Relaxed structures from a DFT study of these cases:
- the Ti-C pair (Ti on Mo's site and interstitial C) in Mo (Im-3m); 108-site supercell
- Ti on Mo's site in Mo (Im-3m); 108-site supercell
- interstitial C in Mo (Im-3m); 108-site supercell

They can include metastable forms, forms that only their symmetry keeps from distorting, and reference structures, such as a clean host or a free molecule. Many lattices were held, and may come from another functional. Learned potentials proposed many of the starting structures, and made any amorphous part.

A supercell with Ti in place of Mo (107 Mo and 1 Ti atoms), relaxed in r2SCAN:
108
Lattice="0 -9.4647 -9.4647 9.4647 -9.4647 0 -9.4647 -9.4647 0" pbc="T T T"
Mo -6.31 -18.929 -9.463
Mo 3.155 -18.929 -9.463
Ti -1.577 -23.662 -7.887
Mo 1.569 -23.662 -7.887
Mo -4.733 -20.506 -7.887
Mo -1.577 -20.515 -7.887
Mo 1.578 -20.506 -7.887
Mo 4.732 -20.506 -7.887
Mo -7.886 -17.353 -7.887
Mo -4.733 -17.353 -7.887
Mo -1.577 -17.352 -7.887
Mo 1.578 -17.353 -7.887
Mo 4.731 -17.353 -7.887
Mo 7.887 -17.344 -7.887
Mo -4.733 -14.197 -7.887
Mo -1.577 -14.197 -7.887
Mo 1.578 -14.197 -7.887
Mo 4.741 -14.197 -7.887
Mo -1.577 -11.042 -7.887
Mo 1.578 -11.042 -7.887
Mo 0.007 -22.077 -6.302
Mo -3.154 -18.928 -6.31
Mo -0.001 -18.928 -6.31
Mo 3.155 -18.929 -6.311
Mo -6.308 -15.774 -6.31
Mo -3.155 -15.774 -6.31
Mo 0 -15.774 -6.31
Mo 3.153 -15.774 -6.31
Mo 6.302 -15.782 -6.302
Mo -6.308 -12.62 -6.31
Mo -3.155 -12.62 -6.31
Mo 0 -12.62 -6.31
Mo 3.153 -12.62 -6.31
Mo 6.302 -12.612 -6.302
Mo -3.154 -9.467 -6.31
Mo -0.001 -9.467 -6.31
Mo 3.155 -9.465 -6.311
Mo 0.007 -6.317 -6.302
Mo -1.577 -20.506 -4.731
Mo 1.572 -20.512 -4.737
Mo -4.735 -17.354 -4.73
Mo -1.577 -17.353 -4.732
Mo 1.58 -17.354 -4.73
Mo 4.737 -17.347 -4.737
Mo -7.886 -14.197 -4.731
Mo -4.733 -14.197 -4.732
Mo -1.577 -14.197 -4.732
Mo 1.578 -14.197 -4.732
Mo 4.731 -14.197 -4.731
Mo 7.887 -14.197 -4.741
Mo -4.735 -11.04 -4.73
Mo -1.577 -11.042 -4.732
Mo 1.58 -11.04 -4.73
Mo 4.737 -11.047 -4.737
Mo -1.577 -7.888 -4.731
Mo 1.572 -7.882 -4.737
Mo -0.001 -18.929 -3.155
Mo -3.154 -15.774 -3.157
Mo -0.001 -15.774 -3.157
Mo 3.155 -15.773 -3.155
Mo -6.31 -12.621 -3.155
Mo -3.154 -12.62 -3.157
Mo -0.001 -12.62 -3.157
Mo 3.155 -12.621 -3.155
Mo 6.31 -12.62 -3.153
Mo -6.31 -9.465 -3.155
Mo -3.153 -9.465 -3.155
Mo -0.001 -9.465 -3.155
Mo 3.155 -9.465 -3.155
Mo 6.311 -9.465 -3.155
Mo -3.154 -6.309 -3.153
Mo -0.001 -6.309 -3.153
Mo 3.155 -6.308 -3.155
Mo -0.001 -3.156 -3.153
Mo -1.577 -17.353 -1.578
Mo 1.572 -17.347 -1.572
Mo -4.733 -14.197 -1.578
Mo -1.577 -14.197 -1.569
Mo 1.578 -14.197 -1.578
Mo 4.732 -14.197 -1.578
Mo -7.885 -11.04 -1.58
Mo -4.727 -11.047 -1.572
Mo -1.577 -11.041 -1.578
Mo 1.572 -11.047 -1.572
Mo 4.73 -11.04 -1.58
Mo 7.887 -11.042 -1.578
Mo -4.735 -7.889 -1.58
Mo -1.577 -7.888 -1.578
Mo 1.58 -7.889 -1.58
Mo 4.737 -7.882 -1.572
Mo -1.577 -4.732 -1.578
Mo 1.578 -4.732 -1.578
Mo 0.007 -15.782 -0.007
Mo -3.162 -12.612 -0.007
Mo 0.007 -12.612 -0.007
Mo 3.157 -12.62 0.001
Mo -3.154 -9.463 0.001
Mo -0.001 -9.463 0.001
Mo 6.31 -9.467 0.001
Mo -6.308 -6.309 0.001
Mo -3.155 -6.31 0
Mo 0 -6.31 0
Mo 3.153 -6.309 0.001
Mo 6.302 -6.317 -0.007
Mo -3.155 -3.155 0
Mo 0 -3.155 0
Mo 3.153 -3.156 0.001
Mo -0.001 -0.002 0.001

A supercell with Ti in place of Mo and interstitial C (1 C, 107 Mo and 1 Ti atoms), relaxed in r2SCAN:
109
Lattice="0 -9.4647 -9.4647 9.4647 -9.4647 0 -9.4647 -9.4647 0" pbc="T T T"
Mo 3.136 -25.236 -9.464
Mo 3.174 -15.771 -9.464
Mo -3.118 -25.219 -9.428
Mo -0.037 -25.219 -9.428
C -1.577 -25.224 -7.887
Mo 1.573 -23.63 -7.887
Ti -1.577 -23.292 -7.887
Mo -4.741 -20.481 -7.887
Mo 1.586 -20.481 -7.887
Mo 4.726 -20.528 -7.887
Mo -1.577 -20.424 -7.887
Mo 7.887 -17.705 -7.887
Mo -7.891 -17.373 -7.887
Mo 4.736 -17.373 -7.887
Mo -4.743 -17.342 -7.887
Mo -1.577 -17.329 -7.887
Mo 1.588 -17.342 -7.887
Mo -4.741 -14.205 -7.887
Mo -1.577 -14.224 -7.887
Mo 1.586 -14.205 -7.887
Mo 4.737 -14.166 -7.887
Mo -1.577 -11.146 -7.887
Mo 1.584 -11.063 -7.887
Mo -0.037 -25.219 -6.347
Mo 0.036 -22.016 -6.274
Mo -6.306 -18.924 -6.309
Mo -3.157 -18.897 -6.307
Mo 0.003 -18.897 -6.307
Mo 3.151 -18.924 -6.309
Mo -6.329 -15.771 -6.311
Mo -3.162 -15.77 -6.303
Mo 0.007 -15.77 -6.303
Mo 3.174 -15.771 -6.311
Mo 6.347 -15.754 -6.347
Mo -6.304 -12.618 -6.308
Mo -3.158 -12.641 -6.307
Mo 0.003 -12.641 -6.307
Mo 3.149 -12.618 -6.308
Mo 6.274 -12.552 -6.274
Mo -3.184 -9.513 -6.281
Mo 0.029 -9.513 -6.281
Mo -1.577 -20.481 -4.724
Mo 1.578 -20.503 -4.732
Mo -4.738 -17.348 -4.726
Mo -1.577 -17.342 -4.722
Mo 1.584 -17.348 -4.726
Mo 4.736 -17.349 -4.736
Mo -7.887 -14.199 -4.733
Mo -4.737 -14.204 -4.727
Mo -1.577 -14.205 -4.723
Mo 1.582 -14.204 -4.727
Mo 4.733 -14.199 -4.733
Mo 7.887 -14.166 -4.737
Mo -1.577 -11.063 -4.726
Mo -4.742 -11.05 -4.723
Mo 1.587 -11.05 -4.723
Mo 4.732 -11.039 -4.732
Mo -1.577 -7.909 -4.736
Mo 1.573 -7.884 -4.736
Mo -3.156 -18.924 -3.159
Mo 0.001 -18.924 -3.159
Mo 3.155 -18.921 -3.155
Mo -6.31 -15.768 -3.155
Mo 3.155 -15.768 -3.155
Mo 6.311 -15.771 -3.174
Mo -6.31 -12.617 -3.155
Mo -3.157 -12.618 -3.161
Mo 0.002 -12.618 -3.161
Mo 3.155 -12.617 -3.155
Mo -3.156 -9.459 -3.151
Mo 0.001 -9.459 -3.151
Mo 3.155 -9.456 -3.155
Mo -0.001 -6.306 -3.174
Mo -3.154 -15.771 -3.136
Mo -0.001 -15.771 -3.136
Mo 6.308 -12.618 -3.149
Mo 0.002 -3.154 -3.149
Mo -1.577 -17.373 -1.574
Mo 1.573 -17.349 -1.573
Mo -4.732 -14.199 -1.577
Mo -1.577 -14.166 -1.573
Mo 1.577 -14.199 -1.577
Mo 4.727 -14.204 -1.582
Mo 7.887 -11.063 -1.584
Mo -7.877 -11.05 -1.587
Mo -4.733 -11.039 -1.578
Mo -1.577 -11.016 -1.586
Mo 1.578 -11.039 -1.578
Mo 4.723 -11.05 -1.587
Mo -4.738 -7.884 -1.584
Mo -1.577 -7.877 -1.588
Mo 1.584 -7.884 -1.584
Mo 4.736 -7.884 -1.573
Mo -1.577 -4.74 -1.586
Mo 1.582 -4.739 -1.582
Mo -3.19 -12.552 -0.036
Mo 0.036 -12.552 -0.036
Mo 3.161 -12.618 -0.002
Mo -9.436 -9.513 -0.029
Mo -6.306 -9.459 -0.001
Mo 3.151 -9.459 -0.001
Mo 6.281 -9.513 -0.029
Mo -3.157 -9.432 -0.003
Mo 0.003 -9.432 -0.003
Mo -3.162 -6.306 -0.007
Mo 0.007 -6.306 -0.007
Mo -3.158 -3.177 -0.003
Mo 0.003 -3.177 -0.003
Mo 3.149 -3.154 -0.002

A supercell with Ti in place of Mo and interstitial C (1 C, 107 Mo and 1 Ti atoms), relaxed in r2SCAN:
109
Lattice="0 -9.4647 -9.4647 9.4647 -9.4647 0 -9.4647 -9.4647 0" pbc="T T T"
Mo 3.152 -22.082 -9.457
Mo -6.314 -18.934 -9.458
Mo -3.155 -18.936 -9.455
Mo 0.003 -18.932 -9.457
Mo -6.316 -15.775 -9.455
Mo 0.01 -15.775 -9.455
Mo -3.155 -12.609 -9.455
Mo 0.004 -12.615 -9.458
Mo -3.154 -15.774 -9.436
Ti -1.617 -23.702 -7.887
Mo 1.551 -23.664 -7.887
Mo -4.732 -20.525 -7.887
Mo -1.58 -20.533 -7.887
Mo 1.577 -20.507 -7.887
Mo 4.732 -20.487 -7.887
Mo -7.906 -17.351 -7.887
Mo -4.741 -17.361 -7.887
Mo -1.571 -17.36 -7.887
Mo 1.598 -17.352 -7.887
Mo 4.764 -17.32 -7.887
Mo 7.856 -17.322 -7.887
C 6.297 -15.787 -7.887
Mo -4.741 -14.19 -7.887
Mo -1.571 -14.191 -7.887
Mo 1.594 -14.198 -7.887
Mo 4.763 -14.229 -7.887
Mo -1.579 -11.025 -7.887
Mo 1.578 -11.042 -7.887
Mo 0.004 -22.08 -6.301
Mo 3.152 -22.082 -6.317
Mo -3.155 -18.936 -6.32
Mo 0.003 -18.932 -6.317
Mo 3.152 -18.932 -6.31
Mo -6.316 -15.775 -6.32
Mo -3.154 -15.774 -6.339
Mo 0.01 -15.775 -6.32
Mo 3.156 -15.774 -6.284
Mo -3.155 -12.609 -6.32
Mo 0.004 -12.615 -6.317
Mo 3.151 -12.619 -6.309
Mo 6.3 -12.613 -6.278
Mo -3.154 -9.464 -6.284
Mo 0 -9.469 -6.309
Mo 3.15 -9.469 -6.317
Mo 0.007 -6.319 -6.278
Mo 6.311 -15.773 -5.948
Mo -4.738 -17.358 -4.757
Mo -1.575 -17.357 -4.758
Mo -4.737 -14.194 -4.758
Mo -1.574 -14.194 -4.761
Mo -1.575 -20.503 -4.733
Mo 1.571 -20.513 -4.739
Mo 1.575 -17.358 -4.733
Mo 4.706 -17.378 -4.681
Mo -7.883 -14.194 -4.733
Mo 1.575 -14.195 -4.734
Mo 4.703 -14.169 -4.676
Mo 7.917 -14.168 -4.677
Mo -4.739 -11.045 -4.733
Mo -1.575 -11.045 -4.734
Mo 1.58 -11.04 -4.73
Mo 4.735 -11.043 -4.739
Mo -1.55 -7.916 -4.676
Mo 1.576 -7.884 -4.739
Mo -3.154 -15.774 -3.265
Mo -3.153 -18.936 -3.178
Mo 0.007 -18.938 -3.166
Mo -6.317 -15.773 -3.178
Mo 0.006 -15.775 -3.181
Mo -6.318 -12.613 -3.166
Mo -3.155 -12.613 -3.181
Mo 0.005 -12.614 -3.167
Mo 3.148 -9.472 -3.164
Mo 3.148 -15.773 -3.132
Mo 3.146 -12.613 -3.144
Mo 6.309 -12.613 -3.129
Mo -6.317 -9.472 -3.146
Mo -3.153 -9.472 -3.132
Mo 0.007 -9.473 -3.144
Mo 0.006 -6.31 -3.129
Mo 0.005 -3.15 -3.143
Mo -3.154 -6.309 -3.045
Mo -1.55 -17.381 -1.633
Mo 1.576 -17.349 -1.571
Mo -4.761 -14.169 -1.633
Mo -1.548 -14.168 -1.633
Mo 1.581 -14.194 -1.577
Mo 4.727 -14.194 -1.552
Mo -7.885 -11.04 -1.579
Mo -4.73 -11.043 -1.571
Mo -1.575 -11.038 -1.577
Mo 1.571 -11.048 -1.571
Mo 4.726 -11.045 -1.577
Mo 7.89 -11.045 -1.575
Mo -4.738 -7.893 -1.553
Mo -1.575 -7.892 -1.552
Mo 1.575 -7.894 -1.577
Mo 4.706 -7.914 -1.629
Mo 1.575 -4.73 -1.575
Mo -1.574 -4.729 -1.549
Mo -3.154 -15.773 -0.362
Mo 0.007 -15.784 -0.032
Mo -3.165 -12.613 -0.032
Mo 0.004 -12.615 -0.009
Mo 3.152 -9.468 0
Mo 6.311 -9.464 -0.025
Mo 3.156 -6.309 -0.025
Mo 3.151 -3.155 0
Mo 0 -0.004 0

A supercell with Ti in place of Mo and interstitial C (1 C, 107 Mo and 1 Ti atoms), relaxed in r2SCAN:
109
Lattice="0 -9.4647 -9.4647 9.4647 -9.4647 0 -9.4647 -9.4647 0" pbc="T T T"
Mo 3.157 -22.085 -9.464
Mo -6.306 -18.933 -9.462
Mo 3.151 -18.933 -9.462
Mo -6.306 -15.771 -9.461
Mo 3.151 -15.771 -9.461
Mo -3.158 -12.624 -9.462
Mo 0.003 -12.624 -9.462
Mo 3.153 -12.621 -9.464
Mo -3.158 -18.933 -9.438
Mo 0.003 -18.933 -9.438
Mo -3.159 -15.771 -9.438
Mo 0.004 -15.771 -9.438
Mo 7.887 -17.346 -8.264
Ti -1.577 -23.67 -7.904
Mo 1.569 -23.661 -7.887
Mo -4.738 -20.51 -7.881
Mo -1.577 -20.527 -7.878
Mo 1.583 -20.51 -7.881
Mo 4.732 -20.506 -7.887
Mo -7.887 -17.352 -7.913
Mo -4.742 -17.353 -7.878
Mo -1.577 -17.352 -7.858
Mo 1.588 -17.353 -7.878
Mo 4.732 -17.352 -7.913
Mo -4.738 -14.192 -7.88
Mo -1.577 -14.187 -7.878
Mo 1.583 -14.192 -7.88
Mo 4.741 -14.196 -7.887
Mo -1.577 -11.042 -7.913
Mo 1.577 -11.042 -7.887
Mo 0.007 -22.095 -6.301
Mo -3.162 -18.935 -6.311
Mo 0.007 -18.935 -6.311
Mo 3.174 -18.927 -6.311
C 7.887 -17.345 -6.316
Mo -6.328 -15.774 -6.311
Mo -3.162 -15.767 -6.311
Mo 0.007 -15.767 -6.311
Mo 3.173 -15.774 -6.311
Mo 6.335 -15.815 -6.299
Mo -6.307 -12.619 -6.31
Mo -3.152 -12.6 -6.31
Mo -0.003 -12.6 -6.31
Mo 3.152 -12.619 -6.31
Mo 6.303 -12.63 -6.301
Mo 3.135 -9.462 -6.311
Mo -3.119 -9.431 -6.311
Mo -0.036 -9.431 -6.311
Mo -0.025 -6.35 -6.299
Mo -1.577 -17.352 -4.763
Mo -1.577 -20.515 -4.741
Mo 1.577 -20.515 -4.744
Mo -4.744 -17.353 -4.741
Mo 1.589 -17.353 -4.741
Mo 4.738 -17.346 -4.712
Mo -7.887 -14.196 -4.73
Mo -4.738 -14.192 -4.739
Mo -1.577 -14.187 -4.741
Mo 1.583 -14.192 -4.739
Mo 4.732 -14.196 -4.73
Mo 7.887 -14.194 -4.711
Mo 4.733 -11.051 -4.744
Mo -4.734 -11.039 -4.73
Mo -1.577 -11.04 -4.708
Mo 1.579 -11.039 -4.73
Mo 1.571 -7.881 -4.712
Mo -1.577 -7.886 -4.366
Mo -3.157 -18.934 -3.182
Mo 0.002 -18.934 -3.182
Mo 3.152 -18.932 -3.157
Mo -6.307 -15.769 -3.158
Mo -3.158 -15.77 -3.185
Mo 0.003 -15.77 -3.185
Mo 3.152 -15.769 -3.158
Mo -9.462 -12.617 -3.154
Mo -6.309 -12.621 -3.155
Mo -3.158 -12.624 -3.16
Mo 0.003 -12.624 -3.16
Mo 3.154 -12.621 -3.155
Mo 6.307 -12.617 -3.154
Mo 3.158 -9.467 -3.157
Mo -3.181 -9.494 -3.098
Mo 0.026 -9.494 -3.098
Mo -3.182 -6.281 -3.097
Mo 0.027 -6.281 -3.097
Mo -1.577 -17.353 -1.693
Mo 1.581 -17.348 -1.599
Mo -4.74 -14.19 -1.589
Mo -1.577 -14.19 -1.593
Mo 1.585 -14.19 -1.589
Mo 4.724 -14.189 -1.567
Mo -4.735 -11.055 -1.562
Mo 1.58 -11.055 -1.562
Mo -7.877 -11.048 -1.59
Mo -1.577 -11.049 -1.555
Mo 4.722 -11.048 -1.59
Mo 7.887 -11.049 -1.601
Mo -4.741 -7.89 -1.556
Mo 1.586 -7.89 -1.556
Mo 4.729 -7.883 -1.599
Mo -1.577 -4.725 -1.552
Mo 1.586 -4.725 -1.567
Mo -1.577 -7.888 -1.466
Mo -3.189 -15.754 -0.065
Mo 0.034 -15.754 -0.065
Mo -9.436 -9.497 -0.057
Mo 6.281 -9.497 -0.057
Mo -3.165 -12.612 -0.005
Mo 0.01 -12.612 -0.005
